Computed properties of CaGaSbS (R3m)

This crystal was derived from CdGaSbS (R3m; itself a constructed crystal) by replacing Cd by Ca.

How was it computed?
The geometry is from HSE06 (VASP, 500 eV cutoff) under symmetry constraints. Values from r2SCAN (VASP), the machine-learned potential PET-OMat-S and PBEsol (GPAW) follow a separate relaxation.

Computing times, on virtual CPUs of a shared Intel Xeon server
Method | k-points | One run
HSE06 (VASP) | 4×4×4 | not given
PBEsol (GPAW) | 11×11×11 | 2.8 min on 4 CPUs
r2SCAN (VASP) | 11×11×11 | not given
PET-OMat-S | n/a | under 1 s on 1 CPU
One run is the wall time to compute the 4-atom cell from scratch, at fixed geometry with those k-points, plus any analysis of its bands, orbitals and charges, which differs between methods. Semilocal runs correct the energies, forces and stresses of HSE06 (VASP) for a coarse k-mesh, and a single run's time leaves them out.

Spin-orbit coupling is left out of the properties listed below, though the crystal holds Sb. The formation energy's elemental references include the S8 molecule. The HSE06 k-mesh is coarse, which can put its gap about 0.05 eV off.

Where are the atoms?
The crystal is trigonal (R3m). Its primitive cell in extended XYZ format, in Å:
4
Lattice="-1.2783 3.5925 2.2015 0 0 4.403 6.4656 3.6497 -2.2015" pbc="T T T"
S 0.077 2.726 4.403
Ga 2.329 3.527 4.403
Ca -1.174 3.63 2.202
Sb 3.577 2.622 2.202

Ca has 3 S at 2.69 and 1 Sb at 3.18 Å; Ga has 1 S at 2.39 and 3 Sb at 2.69 Å.

What does the calculation predict?
Property | HSE06 | r2SCAN | PET-OMat-S | PBEsol
Band gap (eV) | 1.30 | 0.96 | n/a | 0.69
Formation energy (eV/atom) | −1.027 | −1.074 | −0.920 | −0.909
Volume per atom (Å³) | 30.70 | 30.65 | 31.24 | 30.07
Bulk modulus (GPa) | n/a | n/a | 39 | n/a
Harmonic-mean electron mass (m_e) | n/a | 0.075 | n/a | n/a

In HSE06 the gap is nearly direct; the valence edge is mainly Sb p and Ga p; the conduction edge is mainly Ga s and Sb s.

What is known of its stability?
At 0 K, PET-OMat-S finds no imaginary vibration in a supercell of 16 atoms.